Relaxed structures: P-4m2 InGaP2(112) [zincblende (110)] on Pnma BaCu2Se2(100)

2 cells of InGaP2(112) on 2 of BaCu2Se2(100), with [11-1] along [010]; the film is strained by +4.1% and −4.6% in the plane and +1.0% along its normal. The learned potential PET-MAD placed the film on the substrate, for up to three pairs of terminations. DFT then relaxed up to 6 Å on each side of the interface, with the rest of the substrate held and the rest of the film rigid, and the same atoms of each slab alone.

The interface (20 Ba, 40 Cu, 22 Ga, 22 In, 44 P and 40 Se atoms), relaxed in r2SCAN+rVV10:
188
Lattice="8.3507 0 0 0 10.7516 0 0 0 60.48" pbc="T T F"
Se 3.13 4.969 7.64
Se 7.306 4.969 7.64
Ba 1.041 7.089 8.473
Ba 5.216 7.089 8.473
Ba 3.131 2.05 8.751
Ba 7.306 2.05 8.751
Se 1.044 10.358 9.205
Se 5.219 10.358 9.205
Cu 3.12 4.954 10.069
Cu 7.295 4.954 10.069
Cu 3.131 9.573 10.271
Cu 7.306 9.573 10.271
Se 1.044 3.571 10.772
Se 5.219 3.571 10.772
Se 3.131 7.217 11.093
Se 7.307 7.217 11.093
Cu 1.043 1.117 11.357
Cu 5.219 1.117 11.357
Cu 1.039 5.888 11.666
Cu 5.214 5.888 11.666
Se 3.13 0.394 12.371
Se 7.306 0.394 12.371
Ba 1.044 8.845 13.182
Ba 5.219 8.845 13.182
Ba 3.131 3.469 13.345
Ba 7.307 3.469 13.345
Se 1.044 5.796 14.127
Se 5.219 5.796 14.127
Cu 3.131 0.466 14.902
Cu 7.307 0.466 14.902
Cu 3.131 6.573 15.118
Cu 7.307 6.573 15.118
Se 1.044 1.822 15.435
Se 5.219 1.822 15.435
Se 3.131 8.93 15.847
Se 7.307 8.93 15.847
Cu 1.044 4.179 16.164
Cu 5.219 4.179 16.164
Cu 1.044 10.286 16.38
Cu 5.219 10.286 16.38
Se 3.131 4.955 17.155
Se 7.307 4.955 17.155
Ba 1.044 7.282 17.937
Ba 5.219 7.282 17.937
Ba 3.131 1.906 18.1
Ba 7.307 1.906 18.1
Se 1.044 10.331 18.882
Se 5.219 10.331 18.882
Cu 3.131 4.91 19.657
Cu 7.307 4.91 19.657
Cu 3.131 9.554 19.873
Cu 7.307 9.554 19.873
Se 1.044 3.554 20.19
Se 5.219 3.554 20.19
Se 3.131 7.198 20.602
Se 7.307 7.198 20.602
Cu 1.044 1.197 20.92
Cu 5.219 1.197 20.92
Cu 1.044 5.842 21.136
Cu 5.219 5.842 21.136
Se 3.131 0.42 21.91
Se 7.307 0.42 21.91
Ba 1.044 8.845 22.692
Ba 5.219 8.845 22.692
Ba 3.131 3.469 22.856
Ba 7.307 3.469 22.856
Se 1.044 5.796 23.638
Se 5.219 5.796 23.638
Cu 3.131 0.466 24.412
Cu 7.307 0.466 24.412
Cu 3.131 6.573 24.628
Cu 7.307 6.573 24.628
Se 1.044 1.822 24.946
Se 5.219 1.822 24.946
Se 3.131 8.93 25.358
Se 7.307 8.93 25.358
Cu 1.084 4.192 25.695
Cu 5.209 4.188 25.724
Cu 1.017 10.277 25.891
Cu 5.229 10.275 25.853
Se 7.334 4.977 26.621
Se 3.136 4.941 26.808
Ba 5.343 7.266 27.441
Ba 3.087 1.811 27.517
Ba 1.079 7.281 27.467
Ba 7.28 1.953 27.569
Se 5.245 10.319 28.339
Se 1.035 10.334 28.422
Cu 3.151 9.545 29.231
Cu 2.679 4.667 29.297
Cu 7.284 9.925 29.698
Se 4.714 3.072 29.9
Se 0.753 3.24 29.852
Se 3.603 7.309 30.101
Se 7.774 7.57 30.257
Cu 5.579 0.917 30.44
Cu 1.187 0.972 30.477
Cu 6.91 3.877 30.515
Cu 1.472 6.483 30.769
Cu 5.763 6.465 30.896
P 6.157 10.29 32.074
In 3.892 9.07 32.245
P 1.738 10.465 32.202
Ga 8.188 9.029 32.339
In 3.905 3.739 32.429
P 6.147 4.902 32.426
P 1.814 5.16 32.487
Ga 8.301 3.824 32.617
In 6.02 0.899 34.232
Ga 1.865 0.841 34.303
P 8.232 2.174 34.256
P 8.277 7.69 34.29
P 3.829 2.189 34.403
In 6.095 6.426 34.426
P 3.893 7.723 34.414
Ga 1.931 6.371 34.458
P 1.953 4.932 36.324
P 1.959 10.323 36.301
Ga 3.944 3.597 36.352
In 8.111 3.62 36.355
Ga 3.966 9.035 36.39
In 8.113 9.062 36.402
P 5.942 10.371 36.433
P 5.933 4.949 36.461
P 4.026 2.273 38.322
P 4.026 7.649 38.322
Ga 6.017 0.939 38.401
In 1.848 0.961 38.407
In 1.848 6.336 38.407
Ga 6.017 6.314 38.401
P 8.013 2.264 38.484
P 8.013 7.64 38.484
P 6.086 4.961 40.348
P 6.086 10.337 40.348
In 3.908 3.649 40.432
Ga 8.077 3.626 40.426
In 3.908 9.024 40.432
Ga 8.077 9.002 40.426
P 1.723 4.952 40.51
P 1.723 10.328 40.51
P 8.147 2.273 42.373
P 8.147 7.649 42.373
Ga 1.787 0.939 42.451
In 5.968 0.961 42.457
P 3.783 2.264 42.535
Ga 1.787 6.314 42.451
In 5.968 6.336 42.457
P 3.783 7.64 42.535
P 1.856 4.961 44.399
P 1.856 10.337 44.399
Ga 3.848 3.626 44.477
In 8.029 3.649 44.483
Ga 3.848 9.002 44.477
In 8.029 9.024 44.483
P 5.843 4.952 44.561
P 5.843 10.328 44.561
P 3.917 2.273 46.424
P 3.917 7.649 46.424
Ga 5.908 0.939 46.502
In 1.738 0.961 46.508
In 1.738 6.336 46.508
Ga 5.908 6.314 46.502
P 7.904 2.264 46.586
P 7.904 7.64 46.586
Ga 7.969 3.637 48.511
In 3.818 3.669 48.501
P 5.987 4.997 48.474
In 3.818 9.045 48.501
Ga 7.969 9.013 48.511
P 5.987 10.373 48.474
P 1.624 4.965 48.624
P 1.624 10.34 48.624
P 8.049 2.263 50.461
P 8.049 7.639 50.461
Ga 1.694 0.947 50.597
P 3.684 2.277 50.612
Ga 1.694 6.322 50.597
P 3.684 7.653 50.612
In 5.864 0.957 50.656
In 5.864 6.333 50.656
Ga 3.732 4.017 52.164
In 7.979 4.015 52.248
Ga 3.732 9.393 52.164
In 7.979 9.391 52.248
P 1.802 5.245 52.724
P 1.802 10.62 52.724
P 5.731 5.044 52.868
P 5.731 10.42 52.868

The strained slab of P-4m2 InGaP2(112) [zincblende (110)] alone (22 Ga, 22 In and 44 P atoms), relaxed in r2SCAN+rVV10:
88
Lattice="8.3507 0 0 0 10.7516 0 0 0 34.56" pbc="T T F"
P 6.198 5.035 6.854
P 6.198 10.412 6.854
P 1.762 5.255 7.002
P 1.762 10.631 7.002
In 3.94 4.036 7.472
In 3.94 9.412 7.472
Ga 8.191 4.026 7.586
Ga 8.191 9.402 7.586
Ga 1.89 0.94 9.128
In 6.059 0.955 9.057
P 8.246 2.272 9.12
Ga 1.89 6.316 9.128
In 6.059 6.33 9.057
P 8.246 7.648 9.12
P 3.875 2.275 9.264
P 3.875 7.651 9.264
P 1.958 4.968 11.107
P 1.958 10.343 11.107
Ga 3.96 3.643 11.218
In 8.111 3.676 11.231
P 5.939 5.002 11.247
Ga 3.96 9.019 11.218
In 8.111 9.052 11.231
P 5.939 10.378 11.247
P 4.026 2.276 13.146
P 4.026 7.652 13.146
Ga 6.017 0.941 13.225
In 1.847 0.963 13.231
In 1.847 6.339 13.231
Ga 6.017 6.317 13.225
P 8.013 2.266 13.309
P 8.013 7.642 13.309
P 6.086 4.964 15.172
P 6.086 10.339 15.172
Ga 8.077 3.629 15.25
In 3.908 3.651 15.256
P 1.722 4.954 15.334
In 3.908 9.027 15.256
Ga 8.077 9.005 15.25
P 1.722 10.33 15.334
P 8.147 2.276 17.197
P 8.147 7.652 17.197
Ga 1.787 0.941 17.276
In 5.968 0.963 17.282
Ga 1.787 6.317 17.276
In 5.968 6.339 17.282
P 3.783 2.266 17.359
P 3.783 7.642 17.359
P 1.856 4.964 19.223
P 1.856 10.339 19.223
Ga 3.847 3.629 19.301
In 8.029 3.651 19.307
Ga 3.847 9.005 19.301
In 8.029 9.027 19.307
P 5.843 4.954 19.385
P 5.843 10.33 19.385
P 3.917 2.276 21.248
P 3.917 7.652 21.248
Ga 5.908 0.941 21.326
In 1.738 0.963 21.332
In 1.738 6.339 21.332
Ga 5.908 6.317 21.326
P 7.904 2.266 21.41
P 7.904 7.642 21.41
Ga 7.969 3.639 23.335
In 3.818 3.672 23.325
P 5.987 4.999 23.298
In 3.818 9.047 23.325
Ga 7.969 9.015 23.335
P 5.987 10.375 23.298
P 1.624 4.967 23.449
P 1.624 10.343 23.449
P 8.049 2.265 25.285
P 8.049 7.641 25.285
Ga 1.694 0.949 25.422
P 3.684 2.28 25.436
Ga 1.694 6.325 25.422
P 3.684 7.656 25.436
In 5.864 0.96 25.48
In 5.864 6.335 25.48
Ga 3.732 4.019 26.988
Ga 3.732 9.395 26.988
In 7.979 4.018 27.072
In 7.979 9.393 27.072
P 1.802 5.247 27.549
P 1.802 10.623 27.549
P 5.73 5.047 27.692
P 5.73 10.423 27.692

The interface (20 Ba, 40 Cu, 22 Ga, 22 In, 44 P and 40 Se atoms), relaxed in r2SCAN+rVV10:
188
Lattice="8.3507 0 0 0 10.7516 0 0 0 60.48" pbc="T T F"
Cu 3.131 0.571 7.577
Cu 7.306 0.571 7.577
Se 1.043 1.733 7.671
Se 5.218 1.733 7.671
Cu 3.126 6.702 7.957
Cu 7.302 6.702 7.957
Se 3.131 8.948 8.139
Se 7.306 8.948 8.139
Cu 1.043 3.889 8.639
Cu 5.219 3.889 8.639
Cu 1.043 10.225 8.728
Cu 5.218 10.225 8.728
Se 3.131 4.876 9.309
Se 7.307 4.876 9.309
Ba 1.04 7.314 10.341
Ba 5.216 7.314 10.341
Ba 3.131 1.835 10.469
Ba 7.306 1.835 10.469
Se 1.044 10.33 11.249
Se 5.219 10.33 11.249
Cu 3.128 4.884 11.988
Cu 7.304 4.884 11.988
Cu 3.131 9.554 12.193
Cu 7.307 9.554 12.193
Se 1.044 3.554 12.511
Se 5.219 3.554 12.511
Se 3.131 7.198 12.923
Se 7.307 7.198 12.923
Cu 1.044 1.197 13.24
Cu 5.219 1.197 13.24
Cu 1.044 5.842 13.456
Cu 5.219 5.842 13.456
Se 3.131 0.42 14.23
Se 7.307 0.42 14.23
Ba 1.044 8.845 15.013
Ba 5.219 8.845 15.013
Ba 3.131 3.469 15.176
Ba 7.307 3.469 15.176
Se 1.044 5.796 15.958
Se 5.219 5.796 15.958
Cu 3.131 0.466 16.733
Cu 7.307 0.466 16.733
Cu 3.131 6.573 16.948
Cu 7.307 6.573 16.948
Se 1.044 1.822 17.266
Se 5.219 1.822 17.266
Se 3.131 8.93 17.678
Se 7.307 8.93 17.678
Cu 1.044 4.179 17.995
Cu 5.219 4.179 17.995
Cu 1.044 10.286 18.211
Cu 5.219 10.286 18.211
Se 3.131 4.955 18.986
Se 7.307 4.955 18.986
Ba 1.044 7.282 19.768
Ba 5.219 7.282 19.768
Ba 3.131 1.906 19.931
Ba 7.307 1.906 19.931
Se 1.044 10.331 20.713
Se 5.219 10.331 20.713
Cu 3.131 4.91 21.488
Cu 7.307 4.91 21.488
Cu 3.131 9.554 21.704
Cu 7.307 9.554 21.704
Se 1.044 3.554 22.021
Se 5.219 3.554 22.021
Se 3.131 7.198 22.433
Se 7.307 7.198 22.433
Cu 1.044 1.197 22.75
Cu 5.219 1.197 22.75
Cu 1.044 5.842 22.967
Cu 5.219 5.842 22.967
Se 3.131 0.42 23.741
Se 7.307 0.42 23.741
Ba 1.044 8.845 24.523
Ba 5.219 8.845 24.523
Ba 3.136 3.491 24.676
Ba 7.31 3.491 24.678
Se 1.048 5.814 25.467
Se 5.224 5.817 25.466
Cu 3.139 0.449 26.213
Cu 7.302 0.448 26.21
Cu 3.136 6.519 26.548
Cu 7.313 6.516 26.559
Se 1.05 1.837 26.743
Se 5.223 1.864 26.733
Se 3.138 8.926 27.203
Se 7.322 8.933 27.209
Cu 1.053 4.273 27.523
Cu 5.229 4.263 27.539
Cu 1.065 10.261 27.71
Cu 5.223 10.297 27.654
Se 3.147 5.037 28.597
Se 7.312 5.025 28.594
Ba 3.113 1.94 29.281
Ba 7.344 1.901 29.274
Ba 1.052 7.354 29.409
Ba 5.237 7.398 29.357
Se 5.207 10.605 30.132
Se 1.084 10.527 30.235
P 7.41 8.047 32.126
P 3.052 7.89 32.246
P 7.468 2.94 32.258
P 3.009 2.691 32.364
Ga 1.101 9.333 32.369
In 5.183 9.346 32.409
In 5.187 3.897 32.791
Ga 1.115 3.928 32.947
P 1.15 0.074 34.247
In 7.329 1.404 34.309
In 7.296 6.883 34.324
P 5.132 0.101 34.438
Ga 3.13 1.411 34.378
Ga 3.156 6.906 34.369
P 1.154 5.618 34.475
P 5.124 5.576 34.6
P 3.21 2.792 36.334
P 3.219 8.232 36.351
In 1.022 9.522 36.421
Ga 5.218 9.539 36.432
P 7.196 2.768 36.477
In 1.02 4.089 36.487
Ga 5.211 4.122 36.469
P 7.199 8.199 36.5
P 5.284 0.135 38.38
P 5.284 5.511 38.38
P 0.92 0.144 38.543
In 3.105 1.448 38.465
Ga 7.275 1.47 38.459
P 0.92 5.52 38.543
In 3.105 6.823 38.465
Ga 7.275 6.846 38.459
P 7.344 2.823 40.406
P 7.344 8.199 40.406
In 5.166 4.136 40.49
Ga 0.984 4.158 40.484
Ga 0.984 9.533 40.484
In 5.166 9.511 40.49
P 2.98 2.832 40.568
P 2.98 8.208 40.568
P 1.054 0.135 42.431
P 1.054 5.511 42.431
In 7.226 1.448 42.516
Ga 3.045 1.47 42.51
Ga 3.045 6.846 42.51
In 7.226 6.823 42.516
P 5.041 0.144 42.593
P 5.041 5.52 42.593
P 3.114 2.823 44.457
In 0.936 4.136 44.541
Ga 5.105 4.158 44.535
P 3.114 8.199 44.457
In 0.936 9.511 44.541
Ga 5.105 9.533 44.535
P 7.101 2.832 44.619
P 7.101 8.208 44.619
P 5.175 0.135 46.482
P 5.175 5.511 46.482
P 0.811 0.144 46.644
In 2.996 1.448 46.566
Ga 7.166 1.47 46.56
P 0.811 5.52 46.644
In 2.996 6.823 46.566
Ga 7.166 6.846 46.56
P 7.245 2.787 48.532
P 7.245 8.163 48.532
Ga 0.876 4.147 48.569
In 5.076 4.115 48.559
Ga 0.876 9.523 48.569
In 5.076 9.491 48.559
P 2.881 2.82 48.683
P 2.881 8.195 48.683
P 0.956 0.145 50.52
P 0.956 5.521 50.52
P 4.942 0.131 50.67
Ga 2.952 1.462 50.655
In 7.122 1.451 50.714
P 4.942 5.506 50.67
Ga 2.952 6.838 50.655
In 7.122 6.827 50.714
Ga 4.99 3.767 52.222
Ga 4.99 9.143 52.222
In 0.886 3.769 52.306
In 0.886 9.145 52.306
P 3.06 2.539 52.783
P 3.06 7.915 52.783
P 6.988 2.74 52.927
P 6.988 8.115 52.927

The interface (20 Ba, 40 Cu, 22 Ga, 22 In, 44 P and 40 Se atoms), relaxed in r2SCAN+rVV10:
188
Lattice="8.3507 0 0 0 10.7516 0 0 0 60.48" pbc="T T F"
Ba 3.128 3.75 7.548
Ba 7.303 3.75 7.548
Se 1.042 5.989 7.843
Se 5.217 5.989 7.843
Cu 3.128 7.029 8.338
Cu 7.303 7.029 8.338
Cu 3.134 0.568 9.039
Cu 7.31 0.568 9.039
Se 1.043 1.842 9.093
Se 5.219 1.842 9.093
Se 3.13 9.015 9.597
Se 7.306 9.015 9.597
Cu 1.041 4.359 9.879
Cu 5.216 4.359 9.879
Cu 1.045 10.213 10.163
Cu 5.22 10.213 10.163
Se 3.13 4.92 10.949
Se 7.305 4.92 10.949
Ba 1.041 7.297 11.619
Ba 5.217 7.297 11.619
Ba 3.131 1.909 11.988
Ba 7.306 1.909 11.988
Se 1.044 10.331 12.652
Se 5.219 10.331 12.652
Cu 3.131 4.91 13.427
Cu 7.307 4.91 13.427
Cu 3.131 9.554 13.643
Cu 7.307 9.554 13.643
Se 1.044 3.554 13.96
Se 5.219 3.554 13.96
Se 3.131 7.198 14.372
Se 7.307 7.198 14.372
Cu 1.044 1.197 14.69
Cu 5.219 1.197 14.69
Cu 1.044 5.842 14.905
Cu 5.219 5.842 14.905
Se 3.131 0.42 15.68
Se 7.307 0.42 15.68
Ba 1.044 8.845 16.462
Ba 5.219 8.845 16.462
Ba 3.131 3.469 16.625
Ba 7.307 3.469 16.625
Se 1.044 5.796 17.407
Se 5.219 5.796 17.407
Cu 3.131 0.466 18.182
Cu 7.307 0.466 18.182
Cu 3.131 6.573 18.398
Cu 7.307 6.573 18.398
Se 1.044 1.822 18.715
Se 5.219 1.822 18.715
Se 3.131 8.93 19.127
Se 7.307 8.93 19.127
Cu 1.044 4.179 19.445
Cu 5.219 4.179 19.445
Cu 1.044 10.286 19.661
Cu 5.219 10.286 19.661
Se 3.131 4.955 20.435
Se 7.307 4.955 20.435
Ba 1.044 7.282 21.217
Ba 5.219 7.282 21.217
Ba 3.131 1.906 21.381
Ba 7.307 1.906 21.381
Se 1.044 10.331 22.163
Se 5.219 10.331 22.163
Cu 3.131 4.91 22.937
Cu 7.307 4.91 22.937
Cu 3.131 9.554 23.153
Cu 7.307 9.554 23.153
Se 1.044 3.554 23.471
Se 5.219 3.554 23.471
Se 3.131 7.198 23.883
Se 7.307 7.198 23.883
Cu 1.044 1.197 24.2
Cu 5.219 1.197 24.2
Cu 1.044 5.842 24.416
Cu 5.219 5.842 24.416
Se 3.131 0.421 25.175
Se 7.307 0.423 25.178
Ba 5.226 8.858 25.843
Ba 1.036 8.861 25.859
Ba 3.131 3.421 26.264
Ba 7.306 3.418 26.263
Se 1.046 5.809 26.877
Se 5.215 5.813 26.864
Cu 3.13 6.633 27.635
Cu 7.311 0.449 27.705
Cu 3.129 0.459 27.697
Cu 7.307 6.523 27.783
Se 1.043 1.667 28.269
Se 5.221 1.666 28.274
Se 7.31 8.844 28.697
Se 3.126 8.856 28.653
Cu 1.041 10.127 28.842
Cu 5.221 10.12 28.79
Se 7.28 4.646 29.762
Se 3.159 4.609 29.89
Cu 5.184 3.119 30.149
Cu 1.045 3.223 30.055
Ba 1.072 6.863 30.199
Ba 5.19 6.897 30.151
P 1.113 9.326 32.215
P 1.095 3.426 32.323
P 5.098 3.255 32.436
P 5.014 9.097 32.39
Ga 3.144 4.564 32.481
In 7.226 4.606 32.523
In 7.197 10.299 32.765
Ga 3.098 10.294 32.96
P 3.162 6.373 34.176
In 0.987 7.755 34.308
P 7.145 6.407 34.386
Ga 5.141 7.744 34.38
P 3.169 1.099 34.616
In 0.957 2.347 34.554
Ga 5.189 2.354 34.575
P 7.147 1.037 34.735
P 5.226 3.797 36.444
In 3.034 5.113 36.425
P 5.225 9.028 36.399
Ga 7.227 5.116 36.452
P 0.861 9.006 36.542
P 0.862 3.78 36.611
In 3.037 10.308 36.592
Ga 7.226 10.338 36.57
P 7.297 1.028 38.45
In 5.119 2.341 38.535
Ga 0.937 2.363 38.529
P 7.297 6.404 38.45
Ga 0.937 7.739 38.529
In 5.119 7.717 38.535
P 2.933 1.037 38.612
P 2.933 6.413 38.612
P 1.006 3.716 40.476
P 1.006 9.092 40.476
P 4.994 3.725 40.638
In 7.179 5.029 40.56
Ga 2.998 5.051 40.554
P 4.994 9.101 40.638
Ga 2.998 10.427 40.554
In 7.179 10.405 40.56
P 3.067 1.028 42.501
P 3.067 6.404 42.501
In 0.889 2.341 42.586
Ga 5.058 2.363 42.58
In 0.889 7.717 42.586
Ga 5.058 7.739 42.58
P 7.054 1.037 42.663
P 7.054 6.413 42.663
P 5.127 3.716 44.527
P 5.127 9.092 44.527
In 2.949 5.029 44.611
Ga 7.119 5.051 44.605
In 2.949 10.405 44.611
Ga 7.119 10.427 44.605
P 0.764 3.725 44.689
P 0.764 9.101 44.689
P 7.188 1.028 46.552
In 5.01 2.341 46.636
Ga 0.828 2.363 46.63
P 7.188 6.404 46.552
Ga 0.828 7.739 46.63
In 5.01 7.717 46.636
P 2.824 1.037 46.714
P 2.824 6.413 46.714
P 0.908 3.68 48.602
Ga 2.889 5.04 48.639
In 7.089 5.008 48.629
P 0.908 9.056 48.602
Ga 2.889 10.416 48.639
In 7.089 10.384 48.629
P 4.895 3.713 48.753
P 4.895 9.088 48.753
P 2.969 1.038 50.59
P 2.969 6.414 50.59
P 6.955 1.024 50.74
Ga 4.965 2.355 50.725
P 6.955 6.4 50.74
Ga 4.965 7.731 50.725
In 0.784 2.344 50.784
In 0.784 7.72 50.784
Ga 7.003 4.66 52.292
Ga 7.003 10.036 52.292
In 2.899 4.662 52.376
In 2.899 10.038 52.376
P 5.073 3.433 52.853
P 5.073 8.808 52.853
P 0.651 3.633 52.996
P 0.651 9.008 52.996
